BeCu2SiS4 (Ama2)

BeCu2SiS4 was modelled from BeCu2SiS4 (I-42m; itself a constructed crystal) by rearranging the Be and Cu atoms into a pattern of space group Ama2.

We optimised the atoms and lattice with plane-wave HSE06 in our DFT code, keeping the symmetry. For comparison we relaxed it with r2SCAN (our DFT code) and the machine-learned potential PET-OMAD-S.

Computing times, on virtual CPUs of a shared AMD EPYC server
Method | k-points | One run
HSE06 (our DFT code) | 5×5×4 | 3.3 min on 4 CPUs
HSE06 (VASP) | 3×3×2 | not given
r2SCAN (our DFT code) | 5×5×4 | 2 min on 1 CPU
r2SCAN+D3(BJ) (our DFT code) | 5×5×4 | 71 s on 1 CPU
HLE17 (VASP) | 5×5×4 | not given
HISS (our DFT code) | 3×3×2 | 1.8 min on 1 CPU
PET-OMAD-S | n/a | under 1 s on 1 CPU
One run is the wall time to compute the 16-atom cell from scratch, at fixed geometry with those k-points, plus any analysis of its bands, orbitals and charges, which differs between methods. Semilocal runs correct the energies, forces and stresses of HSE06 (VASP) for a coarse k-mesh, and a single run's time leaves them out.

The formation energy's elemental references include the S8 molecule.

Method | Band gap (eV) | Formation energy (eV/atom) | Volume per atom (Å³) | Bulk modulus (GPa)
HSE06 | 2.35 | −0.720 | 16.90 | n/a
r2SCAN | 1.50 | −0.724 | 16.68 | n/a
PET-OMAD-S | n/a | −0.643 | 16.33 | 92

In HSE06 the gap is indirect; the valence edge is mainly Cu d and S p.

At 0 K, PET-OMAD-S finds no imaginary vibration in a supercell of 64 atoms. In HSE06 another ordering, of space group I-4, lies 40 meV/atom lower.

The crystal is orthorhombic (Ama2). Its primitive cell in extended XYZ format, in Å:
16
Lattice="-2.6009 2.6009 -5.0012 2.6009 -2.6009 -5.0012 -5.1977 -5.1977 0" pbc="T T T"
Cu -2.561 2.561 -5.02
Cu -2.639 -2.559 -5.02
Cu -2.6 0.001 -7.469
Cu -5.199 -2.598 -7.469
Si 0.101 -0.101 -5.003
Si -0.099 -5.099 -5.003
S -1.185 1.185 -3.718
S -1.273 -3.924 -3.77
S -3.909 -4.044 -6.281
S -1.445 -1.31 -1.28
S 1.275 -1.275 -3.77
S -4.014 -1.183 -3.718
S -3.887 -3.752 -1.28
S -1.153 -1.288 -6.281
Be -2.598 -5.199 -7.469
Be 0.001 -2.6 -7.469